Relaxed structures: MnPt on amorphous HfO2

The learned potential PET-MAD made the oxide and the electrode by melting and quenching. DFT then relaxed the atoms toward forces of 0.1 eV/Å.

A periodic stack of oxide and electrode (Hf42Mn45O84Pt45), relaxed in r2SCAN:
216
Lattice="10.5 0 0 0 10.5 0 0 0 26.4204" pbc="T T T"
O 8.781 3.019 0.174
Hf 3.894 5.738 0.186
Hf 5.369 0.06 0.346
O 1.119 2.137 0.868
O 6.952 9.155 0.868
Hf 6.903 7.028 1.055
O 0.126 7.716 1.126
O 0.552 4.652 1.508
O 8.953 0.708 1.555
O 3.377 4.261 1.61
O 5.458 5.78 1.607
O 3.025 6.832 1.714
O 1.806 9.917 1.663
O 4.545 9.437 1.791
Hf 10.307 9.624 1.926
O 6.005 1.098 2.048
O 8.553 6.454 2.271
Hf 1.881 3.251 2.433
Hf 0.022 6.24 2.561
Hf 3.018 8.654 2.752
Hf 6.792 9.69 2.949
O 6.556 7.706 3
Hf 4.162 5.415 3.197
O 8.819 8.936 3.184
O 2.886 1.71 3.34
Hf 9.058 1.921 3.252
O 10.473 0.315 3.618
Hf 4.885 1.756 3.56
O 5.324 3.755 3.554
O 1.132 7.69 3.561
O 0.284 3.008 3.666
O 2.37 4.715 3.979
O 7.796 0.681 4.133
O 8.042 3.46 4.068
O 4.173 7.305 4.075
O 5.215 10.341 4.216
Hf 8.139 7.202 4.306
O 9.703 5.69 4.388
O 2.432 9.655 4.56
Hf 1.424 1.038 4.911
O 7.246 9.001 5.215
O 6.655 6.157 5.279
Hf 6.415 3.96 5.381
Hf 9.085 10.149 5.445
O 9.844 1.785 5.489
O 5.653 2.02 5.468
Hf 9.705 3.897 5.469
O 9.707 8.115 5.506
Hf 1.266 8.246 5.531
O 4.509 4.971 5.678
O 2.328 2.509 5.85
Hf 4.812 7.045 5.941
Hf 6.003 0.001 6.091
Hf 2.56 4.435 6.116
O 2.679 6.838 6.156
O 0.608 10.132 6.197
O 8.083 4.002 6.562
O 4.885 8.928 6.623
O 0.63 4.701 6.696
O 7.841 0.412 6.91
Pt 6.765 3.75 8.23
Pt 10.148 7.107 8.19
Pt 0.885 9.453 8.348
Pt 2.685 7.18 8.367
Pt 3.169 3.518 8.613
Pt 7.588 6.494 8.589
Pt 8.371 9.424 8.557
Mn 7.633 1.405 8.739
Mn 1.072 5.074 8.661
Pt 4.551 9.348 8.737
Pt 5.06 1.519 8.868
Mn 0.816 3.034 9.24
Pt 9.153 4.21 9.341
Pt 2.373 0.992 9.371
Pt 10.085 0.965 9.458
Pt 5.134 6.737 9.563
Mn 6.45 10.315 10.096
Pt 5.289 3.949 10.248
Mn 2.985 5.302 10.265
Mn 1.052 6.759 10.255
Mn 9.793 8.506 10.281
Mn 8.034 2.138 10.388
Mn 7.219 8.12 10.442
Mn 9.388 6.411 10.46
Mn 3.234 8.382 10.571
Mn 1.668 9.382 10.6
Mn 4.33 0.005 10.884
Mn 0.958 2.351 11.14
Mn 1.373 4.619 11.168
Mn 3.357 2.707 11.416
Pt 7.313 5.446 11.382
Pt 8.52 10.269 11.543
Pt 5.99 1.734 11.822
Pt 9.487 3.782 12.024
Mn 6.11 7.569 12.196
Pt 4.675 5.5 12.274
Mn 8.552 7.711 12.271
Mn 6.161 9.713 12.257
Pt 2.236 0.568 12.391
Mn 10.397 6.355 12.411
Pt 2.325 6.88 12.355
Pt 0.3 8.982 12.61
Pt 3.866 9.024 12.936
Pt 10.11 1.258 13.017
Mn 6.709 3.7 13.116
Mn 4.132 2.582 13.387
Pt 1.671 3.265 13.378
Mn 5.07 0.551 13.896
Pt 7.609 0.759 14.002
Mn 2.94 5.243 14.145
Pt 7.607 5.899 14.125
Mn 8.195 3.321 14.258
Pt 10.243 4.814 14.429
Pt 7.179 8.588 14.353
Pt 4.862 7.109 14.537
Mn 5.134 4.659 14.583
Pt 9.902 7.529 14.682
Pt 2.113 7.66 14.857
Mn 0.161 10.069 14.944
Pt 2.701 1.042 14.972
Pt 0.169 2.216 15.433
Pt 5.965 2.459 15.352
Mn 3.351 3.436 15.419
Pt 4.215 9.419 15.645
Mn 8.965 9.861 15.734
Mn 6.336 0.109 16.206
Mn 3.377 5.754 16.155
Mn 6.357 5.895 16.258
Mn 0.812 5.973 16.294
Mn 8.292 1.51 16.448
Mn 8.787 6.06 16.468
Pt 1.914 9.641 16.891
Mn 4.317 1.309 17.036
Mn 10.012 3.963 17.051
Pt 7.318 8.204 17.052
Pt 7.588 3.923 17.153
Mn 4.863 7.38 17.248
Mn 1.939 1.855 17.263
Pt 4.896 4.042 17.338
Pt 10.127 8.022 17.423
Pt 10.321 0.533 17.636
Pt 2.103 4.199 17.629
Mn 6.372 1.748 17.795
Pt 2.294 7.238 17.81
Mn 7.936 10.402 17.926
Pt 5.14 9.75 18.221
Mn 10.371 5.458 18.262
Mn 7.641 6.223 18.377
Mn 2.817 0.774 18.571
Mn 5.348 6.157 18.559
O 6.158 2.032 19.648
Hf 4.398 3.033 19.687
O 8.274 10.219 19.809
O 0.26 5.184 20.116
Hf 1.223 3.422 20.245
O 7.665 6.765 20.187
O 2.949 1.669 20.325
O 5.033 6.485 20.343
O 5.485 9.071 20.306
Hf 10.2 10.46 20.387
O 3.025 4.311 20.542
Hf 6.51 0.271 20.571
O 10.397 1.957 20.752
O 1.64 9.894 20.93
Hf 9.294 6.089 21.139
O 9.988 8.334 21.225
O 5.455 3.993 21.251
Hf 6.327 7.694 21.464
O 8.73 4.188 21.758
Hf 4.083 5.494 21.823
O 7.46 1.537 21.95
Hf 1.398 8.144 22.029
Hf 3.096 0.404 22.117
O 5.027 0.63 22.099
O 2.332 6.384 22.196
Hf 6.973 3.424 22.341
O 7.125 9.465 22.325
O 1.092 3.496 22.359
O 9.812 0.251 22.454
O 8.039 7.038 22.732
O 10.46 6.26 22.848
O 3.164 9.012 22.774
Hf 9.917 2.325 22.874
O 5.046 7.056 22.935
Hf 9.028 8.922 23.227
O 3.516 4.342 23.389
Hf 6.592 0.633 23.722
Hf 1.49 5.073 23.702
O 0.616 8.745 23.699
O 2.671 1.27 23.862
O 5.647 2.533 23.862
O 7.157 4.709 23.886
O 8.168 2.286 24.108
O 10.004 4.075 24.204
Hf 8.85 5.904 24.373
Hf 4.088 8.181 24.481
O 8.198 10.181 24.566
Hf 3.814 2.848 24.744
O 5.262 9.855 24.77
O 0.153 1.696 24.926
O 2.668 6.662 25.031
O 9.21 7.796 24.977
O 2.117 3.868 25.382
Hf 6.998 3.589 25.55
O 0.295 5.85 25.473
O 2.507 9.186 25.54
Hf 0.744 7.88 25.625
Hf 8.913 0.994 25.928
O 6.755 1.365 25.899
O 5.025 4.064 25.903
O 5.173 7.211 25.932
Hf 1.796 0.557 25.977
Hf 0.184 3.69 26.148
O 7.748 5.551 26.135
O 3.726 1.304 26.283
O 10.46 9.983 26.25

A periodic stack of oxide and electrode (Hf42Mn45O84Pt45), relaxed in r2SCAN:
216
Lattice="10.5 0 0 0 10.5 0 0 0 26.0946" pbc="T T T"
O 6.533 8.885 0.058
O 6.856 2.036 0.205
Hf 7.452 0.205 0.278
Hf 5.292 3.225 0.436
O 9.18 8.064 0.433
O 4.088 1.476 0.716
O 0.786 5.728 0.825
O 3.62 9.007 1.046
Hf 2.359 7.256 1.142
O 9.107 0.027 1.477
O 3.691 3.827 1.662
Hf 5.383 8.488 1.789
O 1.947 0.547 1.888
Hf 0.042 1.511 1.864
O 9.477 3.26 1.876
O 6.855 6.927 1.855
O 4.186 6.73 1.958
O 6.387 10.288 2.022
O 6.037 3.974 2.257
Hf 9.813 8.706 2.398
Hf 3.173 1.984 2.535
Hf 0.127 4.727 2.513
O 1.275 8.198 2.541
O 1.359 2.992 2.601
O 2.066 5.8 2.913
O 9.573 6.619 2.921
Hf 4.058 5.115 3.162
O 8.129 8.75 3.449
O 0.019 0.367 3.643
O 5.63 1.582 3.701
Hf 7.568 6.715 3.781
Hf 6.936 3.263 3.85
O 5.527 8.644 3.943
O 8.168 1.623 3.978
Hf 6.952 10.404 3.961
O 3.343 0.575 4.063
O 8.26 4.817 4.214
O 3.498 3.173 4.31
O 5.719 5.678 4.3
Hf 1.397 6.928 4.538
O 0.432 4.824 4.683
O 0.189 8.625 4.678
Hf 1.663 10.246 4.845
O 2.755 8.361 5
O 3.154 5.501 5.22
O 1.159 1.904 5.268
Hf 9.648 1.331 5.398
Hf 4.542 1.617 5.485
O 5.845 3.272 5.549
Hf 1.93 3.719 5.585
O 8.335 7.17 5.634
O 8.388 10.132 5.735
Hf 4.565 8.827 5.772
O 5.889 10.479 5.78
O 9.072 3.137 6.122
Hf 9.206 5.247 6.108
Hf 5.098 5.088 6.263
O 0.265 6.743 6.3
O 3.274 10.456 6.374
Hf 9.643 8.503 6.458
O 0.315 10.367 6.508
O 5.141 7.165 6.615
O 7.114 5.21 6.715
Mn 7.356 0.169 7.303
Pt 3.533 2.889 7.776
Mn 9.181 2.653 7.93
Mn 2.941 0.297 8.168
Mn 10.431 0.742 8.189
Pt 1.194 4.14 8.156
Mn 6.85 5.547 8.445
Pt 5.406 1.194 8.483
Mn 5.355 6.797 8.51
Mn 1.421 1.792 8.724
Pt 9.379 5.059 8.782
Pt 3.517 5.301 8.824
Mn 7.372 9.633 8.836
Mn 7.773 1.958 8.92
Pt 1.111 6.828 9.012
Pt 4.897 9.199 9.023
Pt 10.022 8.988 9.214
Pt 5.746 3.612 9.344
Mn 2.119 9.318 9.268
Pt 8.116 7.322 9.544
Mn 3.538 0.755 10.336
Pt 10.01 2.848 10.374
Pt 3.427 7.479 10.379
Pt 8.544 0.273 10.631
Pt 3.184 3.213 10.629
Pt 0.826 0.399 10.717
Mn 5.896 7.188 10.654
Pt 7.389 5.128 10.907
Pt 5.841 0.16 11.115
Mn 4.812 5.346 11.14
Mn 1.102 8.232 11.071
Pt 10.154 5.677 11.256
Pt 7.249 2.457 11.478
Mn 2.859 9.65 11.611
Pt 2.237 5.544 11.71
Pt 7.538 8.519 12.077
Mn 0.813 3.632 12.505
Pt 4.842 8.513 12.544
Pt 2.481 1.6 12.642
Mn 5.008 2.071 12.598
Mn 8.958 3.902 12.631
Pt 9.862 1.353 12.768
Pt 10.008 7.905 12.888
Mn 8.292 6.032 13.049
Mn 4.405 6.124 13.009
Mn 3.477 3.904 13.101
Mn 1.058 10.019 13.138
Mn 7.343 0.414 13.173
Pt 6.15 4.243 13.248
Pt 2.177 7.726 13.306
Mn 10.423 5.472 13.932
Mn 5.332 1.25 14.244
Mn 7.916 2.404 14.191
Mn 8.648 9.52 14.289
Pt 3.346 10.039 14.436
Mn 10.172 3.156 14.493
Mn 1.829 4.464 14.588
Pt 6.356 6.574 14.593
Mn 8.402 4.621 14.826
Pt 6.051 9.285 14.772
Mn 1.238 1.009 14.862
Mn 4.343 4.891 14.896
Mn 0.486 9.117 14.963
Mn 9.365 0.778 15.111
Pt 3.366 2.484 15.278
Pt 8.994 7.112 15.308
Pt 3.875 7.433 15.387
Pt 1.341 6.756 15.741
Mn 7.197 0.717 15.901
Pt 6.071 3.197 15.914
Mn 0.93 3.239 16.335
Mn 10.183 4.955 16.321
Mn 2.535 0.395 16.684
Pt 8.717 2.708 16.693
Pt 9.103 9.347 16.847
Mn 5.251 5.94 16.865
Mn 4.485 9.301 16.926
Pt 2.989 4.655 17.026
Pt 6.953 7.784 17.11
Pt 0.226 0.935 17.194
Pt 7.616 5.135 17.244
Pt 4.728 1.231 17.304
Pt 1.276 8.96 17.374
Mn 6.634 10.127 17.43
Mn 2.363 2.309 17.692
Pt 9.757 6.789 17.95
Mn 4.195 7.659 18.015
Mn 5.259 4.39 18.303
Pt 1.914 6.601 18.361
Mn 5.947 6.345 18.959
O 9.079 2.627 19.107
O 7.085 10.394 19.19
O 1.985 2.315 19.535
Hf 8.609 4.863 19.685
O 5.489 2.563 19.783
O 4.786 7.714 19.892
Hf 3.76 1.521 20.036
Hf 7.469 1.759 19.957
O 4.94 5.146 20.149
O 2.107 5.731 20.347
O 7.436 6.451 20.341
O 0.494 0.125 20.382
Hf 0.151 2.126 20.517
Hf 5.792 9.485 20.514
O 10.346 4.305 20.574
O 4.009 10.207 20.664
O 7.407 3.721 20.806
O 9.871 7.353 20.98
Hf 3.678 6.526 21.188
O 8.873 1.442 21.435
O 6.464 0.681 21.517
Hf 5.509 3.76 21.615
Hf 0.306 9.13 21.568
Hf 0.545 5.832 21.67
O 3.862 2.456 21.834
O 1.931 7.8 21.883
Hf 8.058 7.225 22.136
O 6.333 8.478 22.17
O 0.991 2.288 22.355
O 3.941 4.858 22.478
O 9.025 9.09 22.538
O 9.055 5.461 22.643
O 6.394 5.473 22.911
Hf 7.631 1.153 23.137
O 1.55 4.994 23.141
O 4.146 7.339 23.112
O 6.512 2.851 23.215
Hf 2.644 3.166 23.396
O 0.823 9.806 23.455
O 8.976 2.629 23.877
Hf 7.875 4.325 23.907
O 0.305 7.159 23.881
Hf 2.328 8.105 23.957
Hf 0.242 1.555 24.213
O 7.901 7.685 24.242
Hf 5.61 8.758 24.175
O 6.45 0.07 24.341
Hf 4.727 5.58 24.279
O 2.443 1.411 24.378
O 3.741 9.472 24.535
Hf 9.764 8.776 24.644
O 8.988 0.213 24.698
O 0.877 3.411 24.869
O 4.024 3.772 24.888
Hf 0.523 5.348 24.995
O 2.69 6.465 25.207
O 5.499 7.06 25.345
O 8.97 5.351 25.365
O 6.423 4.773 25.465
O 1.383 8.761 25.773
Hf 2.631 0.157 26.044
Hf 7.502 6.757 26.043
O 0.62 1.004 26.073

A periodic stack of oxide and electrode (Hf42Mn45O84Pt45), relaxed in r2SCAN:
216
Lattice="10.5 0 0 0 10.5 0 0 0 26.0513" pbc="T T T"
Hf 2.688 10.019 0.037
Hf 3.066 6.931 0.066
O 0.831 0.386 0.204
O 5.825 0.619 0.38
Hf 0.797 4.524 0.473
Hf 6.321 9.2 0.697
O 7.355 4.887 0.83
O 9.824 6.344 0.908
O 7.813 2.058 1.341
Hf 9.858 1.127 1.43
O 9.95 3.396 1.417
O 7.181 7.477 1.458
O 2.538 8.555 1.51
O 4.617 2.665 1.61
O 1.696 6.119 1.574
O 4.285 6.186 1.657
O 3.183 0.463 1.784
O 2.341 3.724 1.933
Hf 0.45 7.826 1.896
O 9.884 9.573 2.081
Hf 6.02 1.384 2.344
Hf 8.148 3.935 2.275
O 5.015 8.799 2.279
O 7.163 10.132 2.379
O 0.863 1.539 2.654
Hf 5.767 7.021 2.867
Hf 2.923 2.075 3.067
Hf 2.952 5.34 3.119
Hf 3.295 9.434 3.262
O 9.071 1.052 3.623
O 6.924 2.779 3.605
O 6.752 5.318 3.551
O 1.707 8.09 3.629
O 9.328 4.788 3.697
O 9.622 7.512 3.668
O 4.699 0.902 3.8
Hf 8.481 9.437 3.751
O 3.932 3.733 4.246
O 7.152 7.899 4.207
O 2.27 0.306 4.281
O 4.334 6.458 4.295
O 1.489 5.553 4.473
Hf 0.41 0.989 4.578
O 1.601 2.833 4.733
Hf 8.198 6.225 4.832
O 7.139 0.136 5.132
O 4.393 9.044 5.071
O 10.232 9.592 5.146
Hf 7.881 2.03 5.312
Hf 0.062 4.281 5.25
Hf 5.834 4.36 5.254
Hf 0.663 7.694 5.278
O 9.836 2.332 5.73
O 7.847 4.179 5.686
Hf 5.142 0.338 5.813
O 5.938 2.414 6.017
O 9.899 6.182 5.971
O 6.403 6.263 6.162
Hf 4.31 7.361 6.233
O 3.481 1.475 6.329
Hf 2.924 3.341 6.299
O 2.343 7.637 6.333
O 4.249 4.927 6.572
O 1.128 4.075 6.96
Mn 6.574 6.723 8.048
Pt 5.686 9.158 8.082
Pt 6.628 1.295 8.188
Pt 3.88 0.862 8.443
Mn 4.664 5.139 8.437
Pt 8.286 8.583 8.476
Pt 9.287 0.644 8.623
Pt 2.784 8.85 8.555
Mn 0.586 4.276 8.69
Pt 10.149 6.582 8.759
Pt 8.202 4.74 8.987
Pt 2.917 3.317 9.174
Mn 5.81 3.646 9.189
Pt 2.436 6.215 9.325
Mn 4.692 7.169 9.384
Mn 0.08 9.013 9.476
Pt 1.352 0.753 9.632
Mn 10.356 2.798 9.655
Mn 8.02 2.414 9.953
Mn 6.291 5.862 10.146
Mn 7.389 0.168 10.264
Mn 4.364 9.782 10.272
Pt 5.242 1.739 10.653
Mn 8.458 6.585 10.65
Pt 6.585 8.315 10.724
Mn 4.223 4.81 10.775
Mn 9.131 9.03 10.817
Mn 2.857 8.313 11.014
Pt 1.335 4.386 11.138
Mn 9.343 0.857 11.204
Pt 0.694 7.013 11.172
Mn 6.593 3.887 11.313
Mn 3.111 0.36 11.508
Mn 3.182 2.777 11.637
Pt 9.18 3.715 11.742
Mn 7.419 1.77 12.035
Mn 4.506 7.854 12.039
Pt 0.924 1.843 12.149
Pt 0.807 9.633 12.084
Mn 7.909 5.859 12.334
Pt 5.601 10.228 12.472
Mn 4.984 3.144 12.748
Pt 5.457 5.658 12.788
Pt 9.424 7.702 13.015
Mn 2.179 7.18 13.114
Mn 3.154 9.399 13.218
Pt 8.318 10.167 13.216
Pt 3.008 4.593 13.365
Pt 0.19 5.32 13.413
Pt 6.753 7.917 13.473
Mn 9.133 2.06 13.723
Pt 3.18 1.51 13.83
Pt 7.352 3.804 13.796
Mn 1 8.22 14.38
Pt 5.889 1.574 14.479
Pt 0.902 2.93 14.545
Pt 0.003 0.172 14.635
Pt 4.338 7.52 14.657
Mn 4.572 10.005 14.853
Pt 7.726 6.154 15.181
Mn 8.277 1.411 15.329
Mn 9.396 4.178 15.326
Mn 9.074 8.56 15.316
Pt 4.929 4.922 15.388
Pt 2.095 6.058 15.417
Mn 10.167 6.511 15.623
Pt 6.882 9.71 15.632
Pt 2.31 10.137 15.61
Mn 3.086 3.382 15.914
Mn 3.984 1.595 16.245
Pt 7.042 3.544 16.451
Mn 5.941 7.162 16.694
Mn 2.853 7.997 16.752
Mn 0.453 8.71 16.761
Mn 1.168 1.553 16.868
Pt 0.872 4.256 16.998
Mn 8.23 7.817 17.057
Pt 9.066 10.269 17.24
Pt 9.378 2.421 17.275
Pt 6.242 1.23 17.387
Mn 0.865 6.884 17.54
Mn 4.749 3.313 17.58
Pt 8.823 5.282 17.57
Mn 6.014 5.637 17.726
Pt 3.333 5.402 17.82
Mn 1.272 10.437 17.953
Pt 3.743 10.37 18.045
Mn 4.108 7.926 18.087
Mn 2.641 2.788 18.165
Pt 6.319 9.138 18.187
O 4.202 2.916 19.32
O 0.636 6.745 19.413
O 6.288 6.106 19.579
O 0.729 10.305 19.721
O 1.502 2.929 19.842
O 9.341 4.585 19.826
O 3.408 7.589 19.761
Hf 5.264 1.36 20.025
O 7.09 2.435 20.16
Hf 0.827 4.817 20.152
Hf 7.432 4.567 20.414
Hf 4.257 5.784 20.402
Hf 0.234 8.398 20.435
O 8.809 8.75 20.521
O 5.822 9.809 20.45
Hf 7.032 7.963 20.71
Hf 1.175 1.355 20.937
Hf 3.769 9.17 20.98
O 3.327 0.764 21.051
O 2.633 5.21 21.4
O 5.558 4.639 21.542
O 9.804 1.505 21.631
O 7.971 6.224 21.551
O 4.944 7.427 21.643
O 1.823 8.972 21.699
Hf 7.876 1.798 21.901
O 5.534 1.756 22.107
O 0.349 4.575 22.137
O 0.035 7.261 22.156
O 7.899 3.683 22.4
O 6.997 8.577 22.666
O 1.795 1.901 22.818
O 4.369 9.697 22.927
Hf 9.373 5.742 23.027
Hf 3.813 1.232 23.068
Hf 2.124 4.886 23.432
Hf 5.975 4.42 23.521
O 7.535 0.692 23.566
O 10.131 9.974 23.606
O 3.799 3.523 23.671
Hf 5.261 7.973 23.654
Hf 1.021 8.364 23.66
O 2.529 6.864 23.818
Hf 8.32 9.266 24.046
O 2.06 10.127 24.117
O 5.092 6.042 24.186
O 7.744 5.362 24.263
Hf 0.612 1.228 24.416
O 9.353 7.474 24.356
O 0.335 5.109 24.578
O 5.955 3.01 24.996
O 3.676 1.2 25.131
O 6.817 8.053 25.07
O 9.398 1.858 25.282
Hf 7.354 1.577 25.416
O 1.602 2.847 25.456
O 2.819 4.98 25.583
O 4.302 8.567 25.554
O 1.313 8.111 25.703
Hf 3.72 3.075 25.831
O 8.103 10.079 25.887
Hf 8.089 6.469 25.959

A periodic stack of oxide and electrode (Hf42Mn45O84Pt45), relaxed in r2SCAN:
216
Lattice="10.5 0 0 0 10.5 0 0 0 26.6169" pbc="T T T"
O 9.257 8.57 0.121
O 5.292 1.037 0.33
Hf 3.502 7.637 0.282
Hf 3.53 2.694 0.705
Hf 7.416 7.558 0.66
O 4.348 5.853 0.821
O 1.688 1.746 0.864
O 7.79 0.263 0.986
O 9.183 3.036 1.042
O 5.425 8.22 1.099
O 9.272 6.422 1.249
O 3.23 9.601 1.213
Hf 7.087 2.174 1.279
O 1.673 6.856 1.357
O 5.392 3.517 1.453
O 6.868 5.681 1.575
Hf 5.242 10.141 1.791
O 0.854 9.856 1.869
Hf 8.872 4.743 2.221
Hf 9.354 9.757 2.164
O 3.728 1.387 2.498
O 3.105 4.077 2.461
O 7.66 8.513 2.457
Hf 5.176 5.384 2.728
O 7.561 3.274 2.899
Hf 1.883 5.687 2.927
O 6.279 0.874 3.018
O 0.246 4.35 3.101
Hf 2.328 10.426 3.103
O 3.631 6.594 3.302
O 9.373 0.647 3.472
O 4.445 9.607 3.632
O 9.823 8.308 3.683
O 8.217 5.481 4.007
O 1.686 1.682 4.083
Hf 3.648 2.72 4.134
O 5.905 6.97 4.165
O 5.319 3.999 4.281
Hf 7.86 7.607 4.298
O 2.198 8.978 4.549
O 1.345 6.412 4.701
Hf 0.527 3.224 4.753
Hf 4.143 7.897 4.844
Hf 7.316 3.606 4.864
Hf 5.75 0.214 4.953
O 7.551 9.573 5.005
O 9.189 2.695 5.082
O 2.447 3.977 5.244
Hf 8.827 0.631 5.364
O 4.244 1.409 5.397
Hf 0.434 8.194 5.353
O 6.977 1.722 5.576
O 9.004 7.329 5.97
O 10.435 10.051 5.971
O 5.184 9.087 6.157
O 0.141 4.586 6.292
O 3.564 6.71 6.341
O 7.76 4.649 6.584
Hf 2.05 5.466 6.657
O 0.771 7.008 7.14
Hf 9.342 5.817 7.23
Pt 10.378 0.969 7.692
Mn 5.671 9.085 8.011
Mn 6.945 4.148 8.143
Pt 7.695 0.295 8.397
Pt 3.86 7.185 8.511
Pt 9.71 9.059 8.706
Pt 3.765 1.699 8.927
Mn 1.279 2.57 9.045
Pt 6.543 6.528 9.033
Mn 4.168 9.756 9.014
Mn 1.084 7.383 9.06
Pt 1.743 10.073 9.063
Pt 4.859 4.313 9.397
Pt 2.329 4.938 9.415
Pt 10.277 4.746 9.514
Pt 9.22 2.336 9.578
Pt 6.452 2.267 9.722
Mn 7.831 4.507 9.714
Mn 7.443 8.731 9.753
Mn 9.091 7.072 10.079
Mn 5.955 10.423 10.226
Mn 5.27 8.209 10.326
Mn 2.681 7.963 10.572
Mn 4.098 6.212 10.839
Mn 0.431 8.708 10.837
Mn 1.234 2.526 10.889
Pt 8.889 10.453 10.924
Mn 2.661 0.82 10.953
Mn 0.792 6.527 11.08
Mn 4.287 2.553 11.206
Mn 6.753 6.743 11.621
Pt 9.138 5.384 11.919
Pt 6.674 4.102 11.952
Mn 3.487 4.269 11.967
Mn 8.77 7.983 12.02
Mn 6.829 9.188 11.978
Pt 7.064 1.43 12.313
Pt 9.378 2.733 12.331
Pt 4.682 0.302 12.373
Pt 0.504 0.588 12.366
Mn 4.824 8.111 12.527
Pt 2.554 9.365 12.544
Pt 1.062 4.393 12.678
Mn 5.088 5.821 12.801
Pt 2.625 6.653 12.904
Pt 2.55 2.147 13.186
Mn 4.982 2.71 13.316
Pt 0.33 8.256 13.42
Pt 8.755 10.148 13.616
Mn 7.798 6.174 13.759
Mn 10.231 6.043 14.137
Pt 6.186 9.61 14.337
Mn 0.182 2.131 14.509
Mn 5.896 7.19 14.463
Pt 8.823 3.945 14.716
Pt 3.401 4.346 14.661
Pt 6.126 4.479 14.652
Mn 8.303 7.824 14.771
Pt 1.772 0.045 14.925
Pt 3.738 8.585 14.975
Pt 4.281 0.975 15.074
Pt 6.905 1.893 15.063
Mn 0.785 4.207 15.34
Pt 1.938 6.539 15.461
Mn 2.22 2.367 15.824
Pt 10.286 9.134 15.842
Mn 4.611 6.315 15.898
Mn 10.048 1.304 16.091
Mn 9.539 6.036 16.052
Pt 7.953 10.232 16.314
Mn 5.028 3.015 16.43
Mn 7.258 6.132 16.352
Mn 7.235 3.82 16.837
Pt 6.089 8.296 16.863
Mn 5.836 0.905 17.109
Mn 1.937 8.356 17.078
Mn 2.933 4.804 17.185
Pt 9.769 3.609 17.256
Pt 3.937 9.856 17.504
Pt 1.46 0.595 17.625
Mn 1.637 3.378 17.607
Pt 8.663 7.809 17.577
Mn 7.968 1.759 17.687
Pt 5.399 5.045 17.928
Pt 0.62 6.008 17.915
Pt 3.649 1.963 18.133
Pt 3.896 7.209 18.082
Mn 0.489 8.709 18.111
Mn 8.162 5.235 18.228
Mn 6.165 2.548 18.434
O 9.023 1.392 19.168
O 0.533 9.103 19.891
Hf 0.288 0.605 20.04
O 8.018 4.853 20.091
O 6.319 2.595 20.292
Hf 8.404 2.861 20.401
O 3.898 8.121 20.58
O 1.753 5.842 20.66
Hf 0.21 7.22 20.779
O 8.635 7.743 20.844
O 0.027 2.885 20.91
O 3.641 4.141 20.855
O 6.5 9.879 20.87
O 3.721 0.891 21.077
Hf 3.95 6.224 21.065
O 9.332 0.092 21.345
Hf 1.608 4.039 21.527
Hf 4.731 2.589 21.609
Hf 4.657 9.686 21.555
Hf 7.8 6.066 21.769
O 1.185 0.876 21.908
O 9.872 5.677 21.943
O 5.766 6.38 22.002
Hf 7.935 9.267 22.038
O 8.267 2.223 22.326
O 0.888 8.069 22.325
O 2.974 2.951 22.923
O 3.129 6.295 22.905
Hf 10.011 1.228 23.022
O 5.787 3.418 23.017
O 3.078 9.41 23.077
O 4.816 0.965 23.247
O 7.818 7.526 23.223
O 5.874 9.161 23.226
Hf 2.702 0.904 23.321
O 1.195 4.492 23.424
O 7.957 4.839 23.462
O 9.081 10.122 23.76
Hf 2.079 7.777 23.855
Hf 7.336 2.913 24.044
Hf 9.901 5.154 23.994
Hf 6.002 7.29 24.176
O 1.028 1.093 24.515
O 9.573 2.849 24.452
Hf 3.092 4.601 24.549
O 0.016 6.987 24.48
O 4.917 5.62 24.655
O 7.043 0.986 24.831
Hf 5.249 10.393 24.907
O 4.338 8.295 25.172
O 3.303 0.51 25.361
O 2.399 6.318 25.466
O 4.418 3.426 25.642
O 6.835 8.93 25.643
O 7.063 6.354 25.687
Hf 8.445 10.195 25.664
O 1.593 8.587 25.835
O 10.299 4.916 26.009
O 7.149 3.345 26.079
O 2.05 3.642 26.066
Hf 0.145 2.798 26.272
Hf 5.798 4.828 26.337
O 10.077 0.66 26.444
Hf 1.579 0.014 26.453
Hf 0.246 6.907 26.477
